Relaxed structures: amorphous Al78Hf12Sr10 oxide

A learned potential made each cell by melting and quenching, and DFT then relaxed it at 0 K.

A cell of the glass, with its volume free (Al32Hf5O62Sr4), relaxed in r2SCAN+rVV10:
103
Lattice="10.7591 0 0 0 10.7591 0 0 0 10.7591" pbc="T T T"
O 1.769 10.263 0.193
O 0.731 2.796 0.629
O 6.642 0.414 0.734
Al 5.13 10.337 0.727
Al 2.289 1.293 0.751
O 2.803 7.325 0.783
Al 6.708 7.734 1.16
Al 4.532 3.281 1.342
Al 0.908 6.763 1.261
O 3.89 0.603 1.387
O 8.034 8.915 1.379
Al 0.458 9.888 1.416
O 4.734 5.075 1.606
O 9.97 6.105 1.551
O 5.409 8.853 1.765
O 2.905 2.822 1.859
O 1.857 5.327 2.008
Al 3.44 6.178 1.985
Al 1.303 3.602 2.105
O 0.72 8.302 2.118
O 1.51 0.562 2.304
Sr 8.075 2.038 2.273
O 6.91 6.556 2.44
O 5.81 3.008 2.515
O 9.93 10.624 2.509
Al 6.331 4.882 2.745
O 8.058 4.353 2.826
Al 8.577 9.524 2.975
Al 3.248 0.397 3.1
Al 4.618 8.562 3.281
O 0.249 2.922 3.354
Hf 9.102 6.003 3.351
O 3.186 9.453 3.419
O 3.982 6.907 3.494
O 7.585 0.002 3.657
O 4.757 0.983 3.928
Hf 0.421 1.055 3.948
O 8.711 8.039 3.917
Al 5.362 2.817 4.291
O 5.476 4.67 4.318
O 0.087 5.947 4.371
O 2.293 0.88 4.631
Sr 1.251 8.337 4.63
O 5.729 9.089 4.586
Al 6.205 0.211 4.691
Al 4.435 5.932 4.961
O 6.776 2.038 5.087
O 7.974 5.84 5.094
O 10.514 10.391 5.247
Hf 7.298 7.733 5.445
O 4.096 2.754 5.509
O 2.982 5.306 5.638
Al 3.64 1.058 5.826
Al 0.857 5.439 5.889
O 5.345 7.104 5.879
Al 4.761 8.881 6.238
O 5.146 0.037 6.257
O 9.547 2.054 6.253
O 1.297 3.671 6.278
O 7.916 9.405 6.253
O 3.052 8.771 6.366
Al 7.746 2.356 6.519
Al 3.061 3.732 6.497
Al 8.344 5.324 6.71
O 10.019 4.918 6.843
O 1.2 6.855 6.829
Hf 9.428 10.579 6.876
Al 10.547 3.271 7.056
O 2.739 1.422 7.269
O 7.515 3.904 7.301
O 7.672 0.871 7.449
O 7.778 6.89 7.351
Al 2.448 7.708 7.635
O 5.578 8.921 7.813
O 9.835 8.841 8.001
Al 6.236 10.633 7.951
O 3.754 3.745 8.095
O 0.305 0.212 8.265
Al 1.538 1.443 8.484
O 3.751 6.986 8.622
Al 8.378 8.016 8.582
O 0.284 2.765 8.672
O 5.322 1.01 8.856
O 1.78 8.591 9.035
Al 4.209 2.291 9.064
O 7.548 9.58 9.104
Al 5.046 8.006 9.226
Al 0.275 9.449 9.161
Sr 6.765 4.823 9.554
O 2.641 1.764 9.83
Sr 2.707 5.084 9.769
O 8.601 6.903 9.873
O 9.131 4.232 10.234
O 4.348 9.345 10.201
Al 10.141 2.813 10.253
O 0.677 6.212 10.32
O 4.864 3.294 10.41
O 6.047 7.158 10.373
Al 2.709 8.818 10.536
Al 9.746 5.838 10.551
O 9.113 1.475 10.677
O 10.178 9.552 10.688
Hf 8.298 10.43 10.718

A cell of the glass, with its volume free (Al32Hf5O62Sr4), relaxed in r2SCAN+rVV10:
103
Lattice="10.7704 0 0 0 10.7704 0 0 0 10.7704" pbc="T T T"
Al 1.946 2.087 0.008
O 0.628 5.818 0.055
O 1.718 0.39 0.173
Hf 3.403 10.075 0.185
O 6.213 5.608 0.317
Al 9.685 6.011 0.268
Al 9.804 3.162 0.385
O 5.002 0.803 0.495
Al 6.618 10.303 0.723
O 5.337 9.068 0.845
O 8.215 9.657 1.157
Sr 10.477 0.047 1.592
O 1.948 2.791 1.59
Al 5.814 2.099 1.73
O 4.099 4.355 1.773
O 9.676 6.357 1.938
Sr 1.694 7.13 1.927
O 10.028 3.722 2.028
O 2.971 9.321 1.968
O 6.807 0.661 2.172
Hf 5.623 5.483 2.225
O 4.202 6.92 2.288
Hf 8.665 8.133 2.294
Al 4.54 8.613 2.376
Al 3.331 3.103 2.622
O 6.671 3.449 2.622
O 7.111 6.99 2.814
O 4.488 1.896 2.923
Al 0.778 3.21 2.863
O 10.51 8.813 2.967
O 0.14 1.633 3.283
Al 9.783 5.283 3.286
O 0.726 4.989 3.57
O 5.263 9.435 3.744
Al 6.631 10.592 3.697
O 2.31 3.22 4.076
O 7.92 9.437 4.108
Al 7.449 3.304 4.209
O 8.413 4.746 4.256
O 5.871 5.481 4.339
O 9.348 6.928 4.267
Al 7.547 6.353 4.466
Al 10.456 8.241 4.681
O 8.545 1.959 4.838
Al 10.302 1.708 4.876
O 6.168 0.758 5.081
Al 1.474 4.509 5.153
O 1.421 8.394 5.151
Sr 4.037 1.935 5.383
O 4.058 7.664 5.372
O 3.039 5.388 5.479
Al 4.699 6.034 5.481
Al 4.706 9.303 5.451
O 0.289 0.277 5.622
O 0.104 3.256 5.637
O 3.379 10.422 5.718
O 6.609 3.186 5.802
O 7.256 7.295 5.949
Al 7.837 9.096 5.897
Al 1.73 10.003 5.927
Al 2.357 7.046 6.003
O 0.747 6.027 6.081
Al 7.371 1.438 6.165
O 9.658 8.8 6.164
O 6.054 9.461 6.648
O 8.332 10.763 6.747
O 5.479 5.595 6.998
Al 10.183 10.321 7.094
O 2.052 2.812 7.246
Al 6.146 3.935 7.305
Al 0.313 2.95 7.378
Al 10.437 6.17 7.456
Al 7 6.538 7.633
O 2.81 7.457 7.635
O 1.16 9.804 7.604
O 10.126 1.534 7.843
O 4.777 2.967 7.837
O 8.792 6.731 7.938
O 7.051 1.854 7.999
O 10.756 4.561 8.174
Al 3.18 3.347 8.41
Al 5.884 9.435 8.426
O 7.094 4.763 8.523
O 0.252 7.432 8.593
Al 1.726 8.41 8.561
O 6.296 7.773 8.708
O 9.488 9.781 8.789
O 4.465 10.384 8.95
Hf 8.589 0.831 8.988
Al 9.393 8.04 9.045
O 2.741 4.821 9.176
Hf 5.327 1.513 9.376
Al 1.071 4.729 9.6
O 6.861 10.565 9.632
Sr 4.315 6.642 9.664
O 3.363 2.215 9.758
O 2.538 8.466 10.124
O 0.599 3.087 10.195
Al 7.092 4.39 10.246
O 8.837 4.516 10.574
O 9.162 1.599 10.717
O 6.359 2.796 10.668
O 9.029 7.558 10.652

A cell of the glass, with its volume free (Al32Hf5O62Sr4), relaxed in r2SCAN+rVV10:
103
Lattice="10.6578 0 0 0 10.6578 0 0 0 10.6578" pbc="T T T"
Al 0.437 0.289 0.003
O 1.402 1.936 0.042
O 2.766 7.822 0.042
O 7.903 7.967 0.093
O 4.483 2.34 0.155
O 6.838 5.207 0.188
O 10.274 9.345 0.223
O 6.87 2.668 0.308
Al 5.429 3.924 0.29
O 7.304 10.539 0.365
Al 8.072 3.912 0.487
Al 3.135 1.112 0.566
O 4.102 5.267 0.645
Al 6.49 6.916 0.55
O 4.59 10.572 0.57
Al 6.046 1.108 0.742
O 0.064 6.906 0.657
O 2.01 10.235 0.654
O 9.791 1.143 0.843
Al 10.588 2.77 1.008
O 0.81 4.369 1.1
Hf 1.265 8.434 1.471
Hf 8.954 10.203 1.844
O 8.726 4.007 2.08
O 5.814 6.827 2.139
O 2.062 6.587 2.312
O 3.192 1.76 2.38
O 5.184 3.931 2.426
Al 4.625 5.587 2.384
O 6.061 1.252 2.51
Al 0.984 5.237 2.569
O 10.566 9.309 2.695
O 0.198 2.312 2.777
Al 4.821 2.356 3.021
O 2.621 8.914 3.166
O 7.793 9.229 3.172
O 8.485 0.941 3.354
Al 1.819 2.395 3.387
O 10.28 5.853 3.533
Al 8.815 4.838 3.577
Al 6.831 0.035 3.705
O 5.273 9.768 3.684
O 1.761 4.147 3.831
Al 2.651 7.284 3.796
Al 9.625 2.06 4.103
O 4.048 6.177 4.061
Hf 3.54 10.457 4.161
O 1.853 1.01 4.447
Sr 6.263 7.698 4.375
O 7.439 5.468 4.453
O 4.555 1.765 4.66
Sr 9.881 8.25 4.705
O 9.553 3.747 4.779
O 1.51 7.021 5.036
Hf 0.561 5.053 5.472
O 6.661 0.121 5.573
O 10.151 1.4 5.624
O 7.016 2.751 5.789
Al 6.948 4.463 5.789
Al 0.991 0.607 5.912
Al 4.029 5.922 5.878
Al 5.743 1.612 5.965
O 3.397 9.955 6.018
O 9.999 6.346 6.339
O 7.957 8.298 6.307
O 5.317 4.882 6.393
O 4.536 7.514 6.406
O 2.505 5.322 6.547
O 0.409 9.675 6.491
Al 7.364 9.855 6.91
O 2.065 1.142 7.172
O 0.468 3.925 7.194
Sr 1.96 7.91 7.254
O 7.672 4.86 7.363
O 4.902 1.409 7.516
Sr 9.004 2.651 7.461
Al 3.559 0.125 7.606
Hf 8.553 6.75 7.633
O 8.536 0.205 7.685
Al 10.031 10.04 7.893
Al 1.906 4.522 7.982
Al 5.806 5.262 8.133
Al 5.09 7.91 8.112
O 6.576 6.856 8.311
O 6.33 9.399 8.279
O 9.69 8.429 8.519
O 3.745 9.176 8.551
O 2.74 3.205 8.659
O 4.195 6.306 8.683
Al 1.713 1.71 8.821
O 0.303 0.527 8.907
Al 4.324 2.429 8.937
O 5.382 3.852 9.063
O 3.233 0.877 9.301
O 1.601 5.588 9.378
O 9.435 6.13 9.366
Al 6.843 9.232 9.975
Al 3.172 6.187 10.121
Al 9.61 7.777 10.199
O 9.641 3.689 10.288
Al 0.041 5.295 10.365
O 5.429 8.169 10.358
Al 3.877 9.181 10.384

A cell of the glass, with its volume free (Al32Hf5O62Sr4), relaxed in r2SCAN+rVV10:
103
Lattice="10.7371 0 0 0 10.7371 0 0 0 10.7371" pbc="T T T"
O 2.034 6.321 0.132
O 10.274 1.761 0.437
O 7.389 1.982 0.418
Al 5.676 2.973 0.573
O 1.658 3.763 0.67
Hf 8.198 8.47 0.814
O 6.741 7.072 0.876
O 1.971 1.031 0.976
O 9.294 4.172 1.086
O 6.81 10.051 1.144
Al 0.116 10.676 1.082
Sr 2.909 8.368 1.324
Al 0.87 2.422 1.38
Al 1.999 5.276 1.495
Al 9.765 6.032 1.473
O 9.205 10.365 1.705
Al 7.823 0.787 1.762
O 4.35 2.55 1.844
O 9.85 7.842 1.817
Al 3.446 1.068 2.057
O 6.247 3.974 2.063
O 4.248 10.28 2.113
O 3.51 5.42 2.347
Al 7.979 4.041 2.354
O 0.535 5.616 2.422
O 0.844 9.812 2.471
O 8.655 2.25 2.648
O 8.406 5.777 2.614
Al 4.514 3.979 2.996
Hf 5.869 9.655 3.017
O 0.645 2.522 3.11
O 5.069 7.739 3.051
O 7.676 8.47 3.107
O 6.837 0.731 3.301
Hf 6.761 6.645 3.309
O 2.63 0.878 3.613
Hf 9.808 8.942 3.585
O 2.536 8.286 3.767
Al 9.842 2.951 3.914
Al 1.973 9.982 4.02
O 3.297 3.49 4.157
O 7.974 3.818 4.164
O 5.377 5.144 4.188
Al 0.341 5.767 4.218
Al 7.535 2.008 4.294
Al 2.033 2.385 4.348
Hf 3.56 6.585 4.255
O 10.296 7.319 4.526
O 10.462 4.274 4.849
O 0.395 10.061 4.936
O 1.872 5.937 5.007
O 9.201 1.761 5.098
O 5.787 9.585 5.116
O 7.223 6.362 5.239
O 8.645 9.922 5.183
O 6.197 2.639 5.304
Al 6.729 4.474 5.283
O 2.977 10.048 5.693
Al 9.903 0.271 5.816
O 1.449 1.867 5.918
O 4.138 7.383 5.918
Al 4.417 9.072 6.123
Al 7.203 9.749 6.194
Sr 1.324 7.909 6.371
Al 2.546 0.731 6.716
Al 5.713 1.848 6.781
O 7.487 4.559 6.888
Sr 10.099 3.216 7.024
Al 7.555 6.442 7
O 6.81 0.509 7.07
O 7.586 8.294 7.129
O 4.012 1.562 7.247
O 10.009 0.766 7.504
O 10.394 8.851 7.794
O 4.819 9.323 7.8
O 9.188 6.427 7.872
O 5.664 3.144 7.993
O 1.871 10.616 8.091
Al 8.92 8.176 8.311
O 2.516 7.494 8.392
Al 0.161 10.336 8.453
Al 6.824 4.313 8.598
O 6.681 6.147 8.608
Al 4.048 2.719 8.755
Al 3.76 8.593 8.939
O 0.319 4.455 8.964
O 3.234 4.469 9.032
O 2.292 2.127 9.238
O 8.521 3.833 9.247
Al 9.589 5.385 9.252
Al 3.012 6.201 9.436
Sr 6.113 10.666 9.508
Al 1.726 3.736 9.635
O 8.287 9.07 9.679
Al 2.244 0.4 9.863
O 4.469 7.163 9.955
O 4.825 1.929 10.129
O 3.454 9.859 10.128
Al 5.986 6.271 10.242
O 0.58 10.288 10.174
O 5.966 4.468 10.28
O 9.361 6.503 10.546
Al 8.911 2.859 10.729

A cell of the glass, with its volume free (Al32Hf5O62Sr4), relaxed in r2SCAN+rVV10:
103
Lattice="10.8889 0 0 0 10.8889 0 0 0 10.8889" pbc="T T T"
Hf 1.813 10.67 0.331
O 8.194 2.512 0.579
Al 3.216 2.762 0.556
O 3.791 10.39 0.575
Al 9.984 5.613 0.849
O 6.398 8.381 0.947
O 10.814 9.482 0.913
O 0.487 4.505 1.038
Al 0.979 7.912 0.977
Al 8.199 0.846 1.055
O 4.797 2.262 1.069
O 2.446 6.794 1.165
Al 4.904 0.551 1.443
O 6.616 0.141 1.472
O 5.137 6.031 1.636
Sr 6.503 3.935 1.871
O 2.272 2.478 2.072
O 9.074 5.948 2.231
Al 5.873 7.535 2.311
O 1.45 10.849 2.4
O 8.912 0.21 2.536
Al 1.159 3.831 2.543
Al 3.581 6.309 2.466
O 0.372 7.825 2.664
O 4.183 8.04 2.912
O 4.09 0.24 3.057
Hf 10.585 9.872 3.099
Al 2.54 1.113 3.243
O 2.376 5.029 3.172
Al 9.794 7.026 3.329
Al 7.236 0.168 3.405
O 6.697 1.843 3.481
O 10.885 3.17 3.622
O 6.815 7.188 3.732
O 9.014 8.602 3.676
Al 4.413 9.552 3.808
O 6.174 9.62 3.796
O 7.281 4.474 4.24
O 4.619 5.615 4.248
O 10.464 0.387 4.67
Al 6.301 5.821 4.699
Al 10.284 2.126 4.837
Al 6.96 2.879 4.827
Al 3.026 5.249 4.813
O 10.313 6.342 4.847
O 2.46 1.484 4.907
O 0.582 9.05 4.953
Hf 7.565 8.619 5.121
O 7.822 10.681 5.124
O 2.398 6.862 5.239
Al 0.712 7.356 5.434
O 3.694 9.369 5.439
O 8.572 2.348 5.531
Al 1.996 2.631 6.095
O 5.866 3.093 6.141
O 2.684 4.196 6.084
O 7.131 6.603 6.098
Al 10.636 10.174 6.106
O 0.233 2.624 6.325
Sr 9.145 4.815 6.331
Al 3.457 7.773 6.299
Al 8.23 0.822 6.447
O 9.271 8.866 6.443
Al 2.856 10.224 6.804
O 6.271 8.933 6.92
O 4.571 6.665 6.978
O 1.219 10.75 7.006
O 0.576 7.19 7.186
O 9.692 0.452 7.3
Al 6.16 7.203 7.45
O 6.831 0.858 7.529
Al 6.221 2.549 7.721
Al 9.889 7.806 7.699
O 2.755 8.644 7.682
O 4.128 0.108 7.799
O 2.287 2.158 7.796
Al 5.837 10.325 7.944
Hf 0.354 1.422 8.218
O 8.94 6.451 8.155
O 7.612 3.438 8.309
Sr 3.648 4.756 8.296
Al 3.592 1.516 8.777
O 4.894 2.632 8.823
Al 1.463 7.907 8.751
O 10.735 8.772 8.889
O 10.467 3.039 9.096
O 6.356 6.746 9.115
O 2.238 6.409 9.313
Al 8.038 6.739 9.623
O 5.978 9.796 9.556
Hf 8.756 3.448 9.84
O 0.267 0.265 9.875
O 8.533 8.329 10.189
Al 9.948 9.669 10.211
O 2.648 1.492 10.282
O 1.918 8.812 10.444
Sr 4.325 8.041 10.487
O 8.619 5.298 10.584
O 8.529 10.719 10.577
O 2.936 4.287 10.722
Al 7.203 9.445 10.74
Al 1.752 5.595 10.852
O 0.15 6.705 10.875

A cell of the glass, with its volume free (Al32Hf5O62Sr4), relaxed in r2SCAN+rVV10:
103
Lattice="10.7254 0 0 0 10.7254 0 0 0 10.7254" pbc="T T T"
O 0.305 4.45 0.039
O 0.946 1.847 0.225
O 4.002 8.098 0.25
O 10.214 9.935 0.26
Al 4.034 0.801 0.379
Hf 1.063 6.232 0.417
Al 4.332 6.373 0.382
O 6.103 2.009 0.461
Al 9.343 4.468 0.695
O 7.567 8.572 0.705
O 7.565 4.611 0.858
O 2.963 5.327 0.867
Al 7.567 6.546 0.976
O 9.483 6.318 1.056
Hf 5.544 8.929 1.179
O 1.212 8.172 1.277
O 3.389 2.146 1.424
O 5.775 6.812 1.383
Al 6.545 3.335 1.471
O 9.394 1.583 1.667
Al 1.657 1.897 1.797
Al 3.371 3.908 1.907
O 4.209 10.397 1.874
O 5.16 4.182 2.106
O 9.58 4.276 2.513
O 1.656 3.434 2.562
O 0.755 5.996 2.624
O 1.414 0.397 2.66
O 7.873 6.621 2.884
O 7.328 2.696 3.022
Al 9.111 2.705 2.976
Al 9.572 6.063 2.964
Al 2.887 10.283 2.996
Al 1.172 7.673 3.14
O 6.105 9.044 3.232
Sr 9.867 10.468 3.261
O 3.33 5.027 3.464
O 2.577 8.663 3.62
Al 1.641 4.803 3.656
Al 5.018 4.996 3.702
O 10.211 8.013 3.744
Al 6.842 7.542 3.925
O 3.69 0.263 4.422
O 9.843 2.039 4.382
Al 5.305 10.13 4.446
Al 6.646 2.37 4.601
O 5.592 6.437 4.564
O 5.344 3.61 4.738
O 1.649 6.744 4.781
O 6.412 0.674 4.96
O 9.604 5.681 5.034
O 1.047 4.146 5.16
Al 2.887 8.021 5.369
O 7.739 8.021 5.365
Al 9.498 8.085 5.424
O 4.752 8.804 5.508
Al 0.264 2.571 5.61
Al 0.542 5.851 5.836
Al 2.741 0.301 5.906
O 7.456 3.426 5.899
O 9.618 9.856 5.9
O 1.172 1.099 6.05
Al 8.815 4.501 6.229
O 2.014 9.396 6.196
Al 5.258 7.192 6.311
Al 5.835 4.018 6.409
O 3.513 6.98 6.688
O 10.668 7.608 6.733
O 9.988 3.313 6.872
O 5.952 5.609 7.072
Sr 7.283 9.947 7.081
Hf 0.351 10.014 7.242
O 3.658 0.409 7.335
O 4.651 3.168 7.267
O 1.026 5.506 7.472
O 8.828 5.472 7.67
O 5.914 7.95 7.861
Al 4.591 1.664 8.067
Sr 3.225 4.803 8.233
O 6.232 1.14 8.261
Al 0.945 7.133 8.303
O 1.465 3.072 8.605
O 0.287 0.692 8.717
Hf 10.592 4.199 8.683
Al 6.161 6.389 8.695
Al 8.882 6.89 8.715
O 8.877 8.661 8.665
Sr 3.75 8.937 8.693
O 1.087 8.867 8.846
Al 1.872 1.525 9.445
O 10.428 6.489 9.409
O 2.186 6.693 9.522
O 3.685 1.824 9.575
O 4.919 5.702 9.636
O 7.535 6.526 9.769
O 8.131 0.225 9.917
Al 6.537 0.909 9.94
O 9.183 3.169 9.911
Al 8.688 9.308 10.305
O 5.367 10.368 10.382
O 2.454 10.594 10.418
Hf 9.798 1.327 10.457
Al 1.159 9.401 10.658
